Relaxed structures: Ga3W on amorphous HfSiO4

The learned potential PET-MAD made the oxide and the electrode by melting and quenching. DFT then relaxed the atoms toward forces of 0.1 eV/Å.

A periodic stack of oxide and electrode (Ga50Hf19O76Si19W17), relaxed in r2SCAN:
181
Lattice="10.5 0 0 0 10.5 0 0 0 27.6683" pbc="T T T"
Si 0.052 1.587 0.246
O 2.41 9.058 0.285
O 7.491 7.242 0.441
Hf 9.542 8.206 0.577
O 5.4 9.053 0.762
O 10.382 6.492 0.924
O 6.055 4.772 1.266
O 4.094 6.547 1.277
Hf 6.032 0.687 1.405
Si 6.705 8.322 1.382
O 7.741 9.605 1.423
O 3.863 0.744 1.656
O 0.157 1.397 1.834
O 3.458 3.949 1.759
O 8.873 4.544 1.909
Si 4.539 5.144 1.898
O 10.471 9.38 1.879
Hf 1.929 10.255 1.868
O 7.829 1.58 2.287
Si 9.838 5.786 2.279
Hf 7.276 3.575 2.539
O 5.589 2.324 2.612
O 8.957 7.094 2.81
Hf 3.653 2.322 2.904
O 6.494 7.803 2.894
Hf 9.176 0.255 2.954
O 2.6 8.847 3.034
O 0.445 5.447 3.373
O 4.781 5.247 3.5
O 2.046 0.994 3.566
Si 7.867 7.792 3.819
O 8.356 9.282 4.079
O 7.29 4.299 4.317
O 9.627 1.181 4.587
Si 2.788 8.439 4.588
O 4.072 7.456 4.808
O 3.882 1.939 4.874
Si 4.284 5.853 4.93
Si 2.678 0.886 5.117
O 7.64 6.84 5.085
O 1.485 7.635 5.111
Hf 1.038 5.729 5.232
O 2.901 5.131 5.352
O 3.066 9.835 5.395
Si 7.074 5.374 5.518
O 10.231 3.825 5.593
O 5.517 5.511 5.926
O 1.603 1.365 6.217
Hf 10.236 1.85 6.276
O 7.954 4.888 6.771
Si 9.535 4.566 6.92
O 10.463 5.88 6.937
Ga 8.799 10.391 7.764
O 9.64 3.246 7.875
Ga 6.646 9.152 7.928
Ga 10.257 8.512 8.589
Ga 4.377 10.061 8.678
Ga 1.949 9.701 8.843
Ga 6.695 7.083 9.3
Ga 9.067 2.912 9.7
Ga 7.198 0.616 9.79
Ga 9.32 6.482 9.832
Ga 10.262 0.434 9.973
Ga 7.029 4.813 10.041
Ga 2.803 5.741 10.443
Ga 0.51 4.731 10.506
Ga 4.787 1.423 10.582
Ga 3.012 8.206 10.614
Ga 2.186 1.338 10.653
W 8.487 8.944 10.714
Ga 4.673 4.111 10.947
Ga 5.784 8.856 10.959
W 7.088 2.633 11.513
W 0.027 2.465 11.759
W 4.815 6.669 12.008
Ga 7.62 6.775 11.957
Ga 0.05 7.124 12.08
Ga 8.808 0.63 12.168
W 0.871 9.68 12.172
W 3.673 10.132 12.343
Ga 2.226 3.748 12.395
Ga 8.995 4.391 12.622
W 6.279 0.198 12.724
W 6.365 4.656 12.992
W 4.512 2.472 13.091
W 2.53 7.319 13.146
Ga 2.017 1.445 13.293
W 8.762 8.781 13.323
W 7.57 2.331 14.022
Ga 3.866 5.111 13.951
Ga 0.917 5.416 14.024
Ga 4.795 8.543 13.982
W 10.404 0.292 14.194
W 8.965 6.387 14.322
Ga 10.255 3.101 14.44
Ga 6.556 7.047 14.405
W 2.468 9.697 14.711
Ga 0.344 8.144 14.775
W 5.154 0.527 14.953
Ga 7.702 10.344 15.046
W 5.259 3.246 15.333
Ga 7.37 4.736 15.492
Ga 2.896 1.919 15.686
Ga 2.587 7.102 15.914
Ga 9.266 1.652 16.479
Ga 3.204 4.537 16.601
Ga 4.52 8.765 16.652
Ga 5.236 6.244 16.834
Ga 0.435 10.028 16.846
Ga 0.925 3.005 16.965
Ga 0.758 5.653 16.995
Ga 8.853 6.223 17.061
Ga 8.77 8.768 17.115
Ga 7.265 2.843 17.377
Ga 6.566 10.02 17.399
Ga 2.813 10.464 17.516
Ga 5.08 1.511 17.61
Ga 6.947 5.262 18.363
Ga 4.772 3.822 18.558
Ga 2.571 2.164 19.008
O 6.604 6.111 20.108
O 7.462 8.889 20.56
Si 7.191 7.349 20.949
O 4.929 10.409 20.855
O 3.116 5.923 21.393
O 5.818 3.722 21.512
Hf 5.047 5.612 21.613
O 8.506 6.78 21.719
O 2.375 9.955 21.742
Si 3.76 0.247 21.874
O 8.537 3.18 21.917
O 5.877 7.519 21.944
O 0.576 6.554 22.022
Hf 6.443 9.775 22.018
O 10.061 8.991 22.064
O 7.097 1.187 22.234
Si 6.948 2.871 22.213
O 3.494 1.79 22.29
O 1.502 4.053 22.321
Si 1.86 5.619 22.349
Si 9.794 7.438 22.383
O 0.411 1.412 22.837
Hf 0.941 9.944 23.051
O 4.545 10.039 23.259
Hf 9.104 2.084 23.43
Hf 2.103 2.576 23.442
O 4.871 5.466 23.544
O 7.404 8.943 23.673
O 7.023 3.104 23.849
O 2.155 5.978 23.936
O 9.574 7.448 24.063
O 1.561 8.613 24.424
O 2.488 0.606 24.54
Si 4.07 0.087 24.731
O 10.015 3.212 24.736
Si 8.116 8.004 24.743
O 2.917 3.56 24.903
O 10.403 0.015 25.019
O 8.077 1.124 25.087
O 5.024 1.278 25.136
Hf 3.873 5.276 25.167
Hf 0.922 6.844 25.346
O 7.573 6.654 25.385
Hf 6.437 2.507 25.689
Si 9.02 0.062 25.853
O 3.812 9.456 25.871
O 10.262 5.417 26.045
O 8.399 9.048 26.044
O 5.438 4.194 26.121
Si 9.662 3.946 26.15
Hf 1.702 9.821 26.156
O 5.146 6.684 26.348
O 8.038 3.968 26.446
O 2.609 6.615 26.373
O 0.301 8.345 26.688
Hf 6.756 5.631 26.861
O 10.342 3.067 27.344
O 9.363 0.57 27.356
O 1.441 0.894 27.421
O 6.4 1.592 27.506
Hf 3.919 7.815 27.471

A periodic stack of oxide and electrode (Ga50Hf19O76Si19W17), relaxed in r2SCAN:
181
Lattice="10.5 0 0 0 10.5 0 0 0 27.2119" pbc="T T T"
O 5.338 0.779 0.315
O 1.566 4.377 0.274
O 9.061 0.941 0.367
O 2.748 10.342 0.362
O 4.043 5.213 0.51
O 1.937 7.438 0.496
O 3.56 2.584 0.835
O 7.738 8.739 0.9
Hf 5.944 9.41 0.913
Si 2.961 4.129 0.994
Hf 1.392 9.266 1.204
Hf 8.781 7.222 1.522
O 10.082 3.031 1.567
Si 9.819 1.452 1.69
O 6.175 3.739 1.932
Hf 5.235 2.072 1.962
O 9.736 5.381 1.964
O 0.632 0.594 2.092
O 7.136 6.272 2.168
O 6.597 0.57 2.463
O 2.889 4.25 2.603
O 10.196 8.387 2.561
O 5.011 8.811 2.563
Si 6.656 4.945 2.936
O 8.954 1.448 3.099
O 2.624 9.782 3.171
Hf 9.783 4.025 3.432
Si 7.707 0.504 3.636
O 7.899 4.285 3.747
Si 3.99 9.029 3.736
O 4.482 1.957 3.789
O 8.169 9.465 3.852
O 1.226 2.726 4.032
Si 2.138 4.119 3.994
O 5.451 5.26 3.992
Hf 1.486 0.668 4.136
O 0.95 5.235 4.075
Si 9.659 8.834 4.058
O 3.474 7.691 4.487
O 0.057 10.006 4.688
O 9.59 7.489 4.937
O 4.637 9.968 4.944
O 7.196 1.175 5.002
O 3.218 4.26 5.165
Si 4.746 4.844 5.384
Hf 5.422 1.766 5.509
O 9.784 4.298 5.698
O 2.397 0.341 5.843
Hf 0.103 6.123 5.893
O 5.544 3.627 6.079
Si 3.377 7.266 6.065
O 4.543 6.162 6.319
O 1.915 6.692 6.354
Si 3.746 10.124 6.36
O 3.624 8.628 6.946
O 4.633 0.757 7.102
Ga 9.638 3.482 7.474
Ga 9.932 6.561 8.548
Ga 1.177 2.631 8.853
Ga 9.999 0.546 9.147
Ga 7.972 2.444 9.149
Ga 3.563 1.511 9.188
Ga 3.416 4.633 9.297
Ga 7.003 5.221 9.55
Ga 0.897 8.949 9.575
Ga 7.626 10.337 9.737
Ga 5.313 7.246 9.826
Ga 8.182 7.842 9.776
Ga 9.554 4.583 10.037
Ga 2.647 6.971 10.146
Ga 3.552 9.495 10.093
Ga 5.355 3.19 10.198
Ga 5.441 0.637 10.898
Ga 1.416 0.598 11.018
Ga 1.388 4.021 11.074
W 0.121 6.992 11.162
W 9.976 2.207 11.386
W 9.533 9.503 11.74
W 7.616 3.524 11.824
W 6.54 8.675 11.786
W 5.773 5.472 12.071
Ga 3.59 3.977 12.241
Ga 7.785 0.945 12.374
Ga 8.236 6.795 12.407
Ga 4.216 7.518 12.38
Ga 9.969 4.923 12.712
W 2.241 9.266 12.682
W 2.008 6.167 12.762
W 5.547 2.471 13.017
Ga 3.007 1.342 13.116
W 4.851 9.931 13.217
W 0.361 0.635 13.51
W 1.369 3.365 13.721
Ga 0.142 8.069 13.715
W 8.149 9.302 13.837
Ga 9.284 2.74 13.949
W 7.419 4.731 14.009
W 6.165 7.348 14.286
W 4.547 5.35 14.36
Ga 6.523 0.714 14.797
W 3.099 7.7 14.797
Ga 3.521 3.006 15.223
Ga 8.685 7.016 15.259
Ga 2.197 9.991 15.321
Ga 1.927 5.397 15.36
Ga 9.889 4.772 15.466
Ga 9.078 0.576 15.654
Ga 6.009 3.032 15.66
Ga 5.065 9.334 15.812
Ga 1.334 1.694 15.918
Ga 6.357 5.637 16.38
Ga 8.682 2.828 16.736
Ga 1.173 7.874 16.703
Ga 4.263 1.014 16.852
Ga 9.378 8.921 16.939
Ga 4.179 7.144 17.11
Ga 6.965 8.202 17.057
Ga 0.819 3.599 17.406
Ga 3.826 4.521 17.46
Ga 7.015 3.954 18.2
Ga 1.623 5.885 18.169
Ga 4.94 2.621 18.632
Ga 5.884 6.273 18.954
O 0.434 1.329 20.299
O 1.236 9.18 20.477
O 10.421 3.995 20.68
O 4.909 3.208 20.896
O 7.97 5.012 20.996
O 10.132 6.631 20.967
Si 0.634 10.489 21.174
Si 0.611 2.658 21.264
O 2.244 2.872 21.33
Si 9.514 5.183 21.37
Hf 6.122 4.691 21.665
O 9.736 9.731 21.74
Si 3.753 2.578 21.859
Hf 0.717 7.914 21.973
O 3.999 1.002 22.117
O 4.888 6.077 22.236
O 2.722 8.414 22.472
O 1.465 0.259 22.598
O 10.343 2.18 22.617
O 1.597 6.173 22.923
O 9.72 5.085 22.998
O 4.022 3.404 23.245
O 7.192 0.324 23.418
O 6.843 4.305 23.45
Hf 3.542 6.842 23.406
Hf 3.392 10.132 23.372
Hf 8.805 9.634 23.463
O 7.571 8.085 23.63
O 1.394 3.718 23.789
Si 0.641 5.107 23.768
O 10.395 8.27 23.903
O 4.852 8.464 23.942
Hf 0.906 1.829 24.284
Si 6.311 8.119 24.643
O 4.891 0.681 24.8
Si 3.777 3.762 24.809
O 2.333 0.357 24.901
O 9.661 0.42 24.857
Si 6.501 0.48 24.856
O 3.558 5.385 24.931
O 2.483 7.677 25.149
Hf 6.705 4.698 25.326
O 0.394 5.603 25.296
O 6.173 6.656 25.349
O 2.722 2.726 25.492
O 5.158 3.491 25.646
O 6.677 9.473 25.596
O 7.433 1.562 25.681
O 10.16 2.6 25.844
Hf 0.55 7.691 25.771
Si 9.031 1.416 26.018
Hf 3.619 1.136 26.434
O 8.228 4.339 26.465
Hf 3.546 6.836 26.714
O 0.195 9.259 26.904
O 9.636 6.715 27.027
O 4.799 8.222 27.085
Hf 10.093 4.637 27.17

A periodic stack of oxide and electrode (Ga50Hf19O76Si19W17), relaxed in r2SCAN:
181
Lattice="10.5 0 0 0 10.5 0 0 0 27.0837" pbc="T T T"
Hf 7.843 2.887 0.139
Hf 0.621 1.916 0.575
O 2.726 5.443 0.732
Hf 9.808 6.346 0.841
Si 1.755 8.882 0.759
O 7.591 9.755 0.9
O 9.17 1.785 1.054
O 2.406 2.646 1.076
O 0.763 7.695 1.116
O 5.065 7.104 1.28
Si 4.727 8.679 1.337
O 1.009 10.272 1.372
O 3.153 8.889 1.58
O 8.503 7.351 1.785
O 4.703 3.683 1.912
Hf 3.972 5.768 2.15
O 7.395 3.089 2.232
O 10.355 4.995 2.185
Si 3.358 2.737 2.357
O 5.574 9.331 2.54
Hf 7.682 8.888 2.734
O 3.808 1.309 2.867
Si 6.048 3.671 2.894
O 0.321 1.581 2.953
Si 0.504 10.461 2.961
O 6.118 5.278 3.167
O 9.463 9.99 3.184
Hf 8.662 1.644 3.304
O 2.792 3.798 3.47
O 3.054 6.742 3.533
O 7.19 0.347 3.607
Si 10.21 5.216 3.783
Hf 5.202 0.468 4.022
O 1.492 9.845 4.034
O 5.651 2.775 4.142
O 8.651 5.335 4.11
O 7.128 7.509 4.21
O 0.499 6.561 4.255
Si 7.168 5.922 4.385
O 0.408 3.96 4.573
O 4.04 9.55 4.695
Si 2.034 6.682 4.787
Si 1.995 3.873 4.942
O 8.225 2.465 4.974
Si 2.547 9.483 5.236
O 6.653 5.031 5.645
O 2.39 5.311 5.591
O 2.168 7.983 5.719
O 2.478 2.68 5.868
O 5.295 1.152 5.95
Hf 6.588 3.074 6.057
O 2.428 0.042 6.458
Hf 3.697 1.692 7.07
O 4.91 3.294 7.313
Ga 0.997 0.186 7.88
Ga 8.032 2.852 8.494
Ga 0.064 8.588 8.633
Ga 10.424 2.186 8.981
Ga 5.596 3.804 9.047
Ga 9.039 6.767 9.349
Ga 3.428 6.95 9.322
Ga 6.571 0.993 9.41
Ga 4.708 9.932 9.383
Ga 6.584 6.373 9.588
Ga 2.472 1.293 9.666
Ga 2.931 3.677 10.088
W 2.317 9.079 10.096
Ga 8.728 9.987 10.059
Ga 9.172 4.335 10.197
W 4.638 5.329 10.928
W 0.443 0.453 11.244
W 8.586 1.848 11.167
Ga 5.195 7.989 11.285
W 0.056 8.322 11.279
Ga 5.564 2.293 11.443
Ga 7.816 8.019 11.362
W 0.826 3.039 11.544
Ga 0.425 5.753 11.528
Ga 6.893 4.558 11.923
W 6.541 10.29 11.877
W 2.648 7.402 12.007
Ga 3.75 10.152 11.967
W 2.678 4.735 12.55
W 9.195 4.061 12.911
W 8.916 9.807 12.976
Ga 2.614 1.88 13.095
Ga 8.945 6.764 13.34
W 7.493 2.013 13.459
Ga 4.95 6.297 13.528
Ga 1.135 9.35 13.478
W 10.326 1.424 13.565
W 4.906 3.599 13.705
W 4.955 1.016 13.807
Ga 1.062 6.611 14.106
Ga 3.736 8.722 14.191
Ga 0.881 3.779 14.332
Ga 6.665 9.598 14.457
W 7.253 4.784 14.564
Ga 3.017 4.761 15.296
Ga 9.304 8.538 15.367
W 9.065 3.211 15.519
Ga 6.768 7.238 15.524
Ga 8.683 0.57 15.63
Ga 6.417 2.421 15.854
Ga 1.395 9.833 16.015
Ga 0.999 1.87 16.068
Ga 3.745 2.17 16.102
Ga 10.373 5.522 16.292
Ga 4.385 10.096 16.355
Ga 5.288 4.982 16.514
Ga 4.361 7.536 16.902
Ga 2.262 6.206 17.284
Ga 6.962 9.548 17.306
Ga 7.905 4.936 17.407
Ga 0.288 8.027 17.499
Ga 8.373 7.442 17.792
Ga 7.959 1.9 18.004
Ga 10.197 3.014 18.047
Ga 4.137 3.347 18.398
Ga 1.804 4.029 18.706
Ga 6.452 3.607 19.155
O 1.513 4.832 20.507
O 0.645 7.749 20.539
Si 0.796 6.206 21.03
O 8.846 9.174 21.041
O 6.051 9.482 20.971
O 3.313 10.226 21.139
O 6.763 4.167 21.211
O 9.774 5.697 21.255
Si 10.381 8.844 21.536
O 0.716 10.223 21.47
Si 7.392 8.801 21.64
O 1.974 2.089 21.655
O 4.259 7.709 21.699
Si 4.543 9.29 21.655
O 7.277 7.189 21.813
Si 2.079 0.489 21.895
Hf 8.086 5.37 22.11
O 5.292 1.753 22.218
O 1.759 6.253 22.383
Hf 1.798 3.906 22.5
O 3.683 4.479 22.514
Hf 5.473 3.598 22.652
O 7.995 1.199 23.013
O 10.333 8.158 23.013
O 8.734 3.717 23.22
O 7.224 9.178 23.237
O 4.697 9.813 23.206
Hf 3.881 6.53 23.267
O 5.817 5.642 23.455
O 2.174 0.352 23.59
O 10.486 1.778 23.641
Hf 6.2 0.644 23.665
Si 8.932 2.197 23.769
O 2.559 8.176 23.839
O 0.49 4.863 23.865
O 8.369 6.058 24.077
Hf 0.962 7 24.213
Hf 6.839 7.399 24.201
O 2.17 2.924 24.343
Si 1.377 1.512 24.455
O 6.005 2.721 24.485
O 4.89 7.724 24.687
O 2.679 5.843 24.861
Hf 3.675 9.376 25.008
Hf 9.45 4.672 25.125
O 4.39 0.895 25.259
O 8.716 2.592 25.375
O 6.94 0.1 25.491
Si 5.05 2.295 25.783
O 10.412 6.38 25.892
O 1.107 1.035 25.958
O 7.351 8.039 25.975
O 4.091 3.529 26.074
Hf 2.37 4.4 26.179
O 2.154 8.995 26.293
O 0.471 3.653 26.561
Si 6.854 9.461 26.605
O 5.165 9.302 26.942
O 8.439 4.796 26.964
O 6.037 2.181 27.056

A periodic stack of oxide and electrode (Ga50Hf19O76Si19W17), relaxed in r2SCAN:
181
Lattice="10.5 0 0 0 10.5 0 0 0 26.9677" pbc="T T T"
O 9.028 2.393 0.108
O 3.573 3.571 0.078
Si 0.034 1.979 0.474
O 9.47 6.903 0.533
O 3.172 10.409 0.527
Hf 4.595 1.825 0.622
O 6.347 2.75 0.628
O 0.097 0.361 0.682
O 1.435 5.034 0.965
Si 7.863 3.003 1.051
O 8.169 4.547 1.269
O 6.667 7.654 1.349
Hf 0.689 6.796 1.371
O 9.16 9.11 1.77
O 5.737 0.5 1.877
O 0.471 2.582 1.943
O 1.32 8.91 1.866
Si 2.892 9.611 1.927
O 3.654 5.58 2.008
Si 10.476 9.953 2.029
O 4.004 8.487 2.126
O 3.466 2.203 2.203
Hf 8.125 6.299 2.15
Hf 2.367 3.734 2.271
O 8.086 2.03 2.473
Si 6.67 1.229 2.962
O 9.977 6.273 2.974
O 2.765 0.034 3.227
Hf 5.603 8.518 3.34
O 0.016 0.257 3.418
O 7.253 5.242 3.623
Si 3.553 5.949 3.613
O 1.996 6.502 3.782
O 7.615 7.809 3.768
Hf 10.1 2.325 3.908
O 5.965 2.351 3.861
O 1.066 3.862 3.923
O 7.09 10.446 3.913
O 3.454 4.374 4.127
O 4.783 6.86 4.087
O 4.702 9.631 4.681
Si 3.368 0.039 4.75
O 9.28 4.046 4.787
Hf 0.355 5.691 4.78
Si 7.874 4.877 5.033
Si 8.514 7.906 5.118
O 10.089 8.337 5.104
O 8.975 0.952 5.297
O 3.671 1.557 5.286
O 0.878 1.809 5.379
Si 7.576 0.139 5.497
O 8.652 6.306 5.628
O 2.183 9.876 5.646
Hf 5.539 2.589 5.745
Hf 2.353 3.344 5.708
Hf 0.285 10.273 5.66
O 6.886 4.097 6.01
O 7.781 9.087 6.002
O 1.353 4.95 6.261
O 6.535 0.984 6.371
O 4.113 3.753 6.58
Ga 4.871 4.973 7.985
Ga 3.492 7.044 8.309
Ga 10.061 0.144 8.424
Ga 2.399 10.355 8.691
Ga 4.742 9.443 8.866
Ga 0.852 6.829 8.96
Ga 8.96 2.243 9.228
Ga 2.316 2.938 9.165
Ga 7.267 4.099 9.307
Ga 10.465 4.437 9.285
Ga 8.797 8.516 9.264
Ga 7.077 10.458 9.52
Ga 4.955 2.862 9.55
Ga 7.625 6.46 9.895
Ga 3.237 5.262 10.329
W 0.598 9.172 10.377
Ga 5.016 7.118 10.585
Ga 1.773 1.026 11.088
Ga 3.103 9.112 11.094
Ga 4.798 0.599 11.157
W 6.922 2.127 11.207
W 9.594 0.589 11.487
Ga 1.325 6.932 11.529
Ga 9.336 3.349 11.588
W 1.284 4.272 11.934
Ga 6.062 4.474 11.941
W 3.559 2.96 11.98
Ga 8.976 8.53 11.97
Ga 9.346 5.888 12.505
W 6.889 6.944 12.458
Ga 5.092 8.739 12.589
W 7.095 10.489 12.832
W 1.091 9.256 12.96
W 3.791 5.442 13.144
W 0.685 2.037 13.206
W 3.307 0.271 13.401
Ga 8.381 2.283 13.605
Ga 5.41 1.977 13.703
W 1.372 6.129 13.977
W 9.486 10.352 13.986
W 10.134 4.184 14.326
Ga 3.212 8.076 14.304
W 2.792 3.3 14.371
Ga 7.817 5.391 14.515
W 5.663 6.85 14.684
Ga 7.685 8.522 14.663
W 5.229 9.827 14.953
Ga 0.017 8.155 15.092
Ga 5.271 4.205 15.238
Ga 1.275 0.375 15.265
Ga 7.382 0.757 15.563
Ga 3.218 5.623 15.846
Ga 3.647 1.267 15.931
Ga 8.306 3.185 16.259
Ga 10.418 5.917 16.53
Ga 0.467 2.999 16.614
Ga 2.91 9.391 16.615
Ga 9.697 0.688 16.877
Ga 7.747 6.412 17.01
Ga 6.096 8.436 17.146
Ga 9.031 8.758 17.192
Ga 2.833 3.344 17.285
Ga 1.931 7.162 17.428
Ga 5.609 0.453 17.552
Ga 6.502 4.231 17.739
Ga 4.893 6.306 17.736
Ga 4.819 2.668 18.612
O 10.427 8.113 20.041
O 8.15 9.522 20.536
O 4.682 2.807 20.616
O 6.703 1.163 20.671
Si 9.617 9.164 21.011
Si 6.064 2.44 21.425
O 0.388 5.705 21.368
Si 0.503 7.274 21.359
Si 7.013 10.273 21.426
O 1.64 3.091 21.526
O 5.72 9.282 21.499
O 0.016 10.346 21.586
O 7.131 3.614 21.69
O 1.755 8.058 21.957
O 2.974 0.507 22.22
Hf 3.31 2.439 22.246
O 9.656 7.964 22.264
O 3.169 4.911 22.596
Hf 1.117 4.495 22.781
O 4.502 7.25 22.784
Hf 1.526 9.923 22.814
O 7.513 0.096 22.927
O 5.421 2.078 22.905
Si 5.602 8.435 22.883
O 7.035 7.784 23.197
Si 4.171 5.817 23.454
Hf 7.176 4.087 23.619
O 0.055 3.235 23.94
O 5.48 5.039 23.922
O 8.599 5.372 23.915
Hf 8.73 7.29 24.025
O 5.144 9.521 24.039
O 2.542 2.842 24.107
O 0.796 6.369 24.138
O 1.041 0.659 24.329
Hf 6.571 0.808 24.555
O 2.315 8.71 24.561
Si 1.116 2.239 24.654
O 7.364 2.564 24.777
O 3.305 6.195 24.86
Si 1.897 7.162 24.971
O 9.73 8.558 25.234
Hf 3.836 9.677 25.617
O 4.764 0.96 25.701
O 7.36 7.474 25.863
O 7.483 10.328 26.019
O 1.051 2.399 26.288
O 4.838 8.282 26.454
O 1.921 7.149 26.615
Hf 8.591 8.897 26.741
O 5.432 5.809 26.823
Si 6.051 7.277 26.817
Hf 3.491 5.468 26.937

A periodic stack of oxide and electrode (Ga50Hf19O76Si19W17), relaxed in r2SCAN:
181
Lattice="10.5 0 0 0 10.5 0 0 0 28.2812" pbc="T T T"
O 1.633 10.048 0.008
Hf 8.613 6.302 0.118
O 10.445 3.158 0.171
O 4.739 8.596 0.314
O 7.273 4.926 0.525
Si 5.968 4.04 0.826
O 4.563 4.966 0.909
O 9.631 0.275 1.106
Hf 1.174 6.951 1.355
O 3.281 6.918 1.551
Si 1.889 10.14 1.614
O 7.824 7.58 1.661
Hf 10.147 2.144 1.759
Hf 8.034 9.582 1.831
O 9.983 5.979 1.854
Si 4.821 9.17 1.902
O 6.167 10.1 1.98
O 1.973 4.876 2.111
Si 3.514 5.408 2.147
O 3.416 9.956 2.074
O 0.968 8.896 2.163
O 1.38 1.062 2.269
O 6.052 3.352 2.269
O 8.355 2.207 2.557
O 5.002 8.103 3.089
Si 7.314 3.214 3.298
O 0.334 3.079 3.489
O 7.953 4.699 3.517
O 1.506 6.939 3.487
O 9.024 8.885 3.503
O 4.2 5.142 3.56
Hf 8.162 6.688 3.568
Hf 0.637 5.125 3.788
Hf 0.339 8.429 4.245
Hf 1.689 1.727 4.271
O 3.547 2.114 4.305
O 1.686 10.115 4.47
O 6.763 2.533 4.648
O 9.848 6.523 4.622
O 6.921 7.254 4.912
O 2.062 4.667 5.063
Si 3.629 5.154 5.129
Hf 5.154 8.044 5.077
O 4.745 10.082 5.138
Hf 5.037 2.281 5.534
O 3.832 6.679 5.593
O 4.519 4.109 5.976
O 1.047 1.307 6.111
O 0.347 9.01 6.185
Si 1.407 10.22 6.15
Si 4.356 10.165 6.729
O 2.756 9.97 6.996
O 4.85 1.14 7.17
O 5.073 8.765 7.178
Ga 5.008 8.154 9.041
Ga 10.089 4.314 9.271
Ga 10.151 1.601 9.514
Ga 3.343 3.873 9.645
Ga 6.925 6.947 10.061
Ga 4.31 1.52 10.161
Ga 3.529 6.425 10.225
Ga 0.971 6.538 10.221
Ga 1.919 0.643 10.507
Ga 7.804 4.577 10.494
Ga 0.31 9.101 10.536
Ga 6.02 9.984 10.464
Ga 8.546 0.118 10.771
Ga 6.77 2.101 10.994
Ga 1.153 3.247 11.046
Ga 3.32 9.031 10.95
Ga 9.162 6.792 11.259
Ga 5.367 4.474 11.368
W 9.152 2.79 12.1
W 7.461 8.593 12.364
Ga 5.412 6.959 12.46
Ga 3.015 4.279 12.59
W 0.003 0.743 12.735
Ga 0.642 5.819 13.011
W 2.968 7.17 13.03
Ga 2.73 0.866 13.136
W 7.494 5.544 13.129
W 4.94 9.416 13.145
Ga 0.656 8.661 13.188
W 7.535 0.526 13.347
Ga 5.094 1.753 13.4
W 0.9 3.088 13.674
Ga 7.192 3.139 13.914
W 5.044 4.813 14.085
Ga 9.173 7.269 14.169
W 9.386 4.661 14.684
Ga 2.602 9.167 14.66
Ga 9.311 1.956 14.773
W 9.264 9.789 14.841
W 3.218 2.835 14.937
W 6.781 8.448 14.899
Ga 2.307 5.354 14.97
W 4.328 7.345 15.24
W 1.295 0.841 15.385
W 4.728 10.48 15.449
Ga 6.932 5.808 15.726
Ga 5.743 2.56 15.995
Ga 7.213 0.276 16.327
Ga 0.605 3.349 16.386
Ga 4.321 4.862 16.649
Ga 10.432 5.982 16.679
Ga 0.528 9.056 16.744
Ga 8.206 3.336 16.805
Ga 8.687 7.968 16.904
Ga 2.195 6.928 16.98
Ga 3.291 1.5 17.185
Ga 9.567 1.034 17.324
Ga 5.573 8.757 17.31
W 3.015 9.39 17.333
Ga 6.874 6.859 18.215
Ga 1.268 0.418 18.533
Ga 6.769 4.339 18.571
Ga 1.678 3.022 18.675
Ga 4.739 2.738 18.991
Ga 3.754 7.505 18.962
Ga 3.484 4.987 19.053
Ga 4.517 0.135 19.16
O 5.8 6.169 21.044
O 10.363 9.81 21.042
O 8.458 7.764 21.286
O 2.474 1.481 21.623
Si 9.793 8.514 21.814
Hf 0.593 0.963 21.857
Hf 4.318 5.265 21.94
O 0.448 7.398 21.991
O 9.914 2.505 22.105
O 4.384 3.305 22.101
O 8.315 4.68 22.059
Hf 7.366 6.376 22.212
O 2.661 6.16 22.377
Si 3.611 1.996 22.649
O 0.389 4.846 22.73
Si 9.56 3.934 22.757
Si 1.149 6.272 22.896
O 4.663 0.816 23.011
O 9.451 9.111 23.307
O 5.597 5.945 23.534
O 6.82 9.293 23.567
O 0.828 0.408 23.71
O 8.041 7.008 24.037
O 2.853 2.371 24.053
Si 8.172 8.597 24.115
O 7.311 1.726 24.27
Hf 5.944 0.359 24.36
O 9.08 3.717 24.353
O 1.125 6.643 24.482
O 3.774 4.674 24.594
Si 7.696 3.079 25.048
Si 5.281 5.221 24.96
O 6.416 4.068 25.099
Si 1.1 0.081 25.238
Si 2.818 3.497 25.189
O 1.304 3.883 25.509
O 2.668 0.085 25.593
O 8.361 9.16 25.671
O 0.563 9.102 25.832
O 5.099 1.183 26.035
O 5.789 9.314 26.209
O 0.162 0.983 26.285
Hf 1.001 7.143 26.327
O 5.072 5.997 26.361
O 8.306 2.857 26.518
O 3.463 3.139 26.639
Hf 10.159 3.597 26.561
O 2.979 8.057 26.61
Si 7.219 8.81 26.806
O 9.881 5.577 26.911
Hf 3.885 9.941 26.98
Si 4.566 2.135 27.239
O 7.358 7.28 27.231
Hf 10.114 9.944 27.54
O 1.99 6.153 27.831
Hf 3.968 6.8 27.791
O 5.737 2.978 27.937
O 7.962 9.665 28.007
O 10.333 7.878 28.078
O 3.935 1.014 28.207
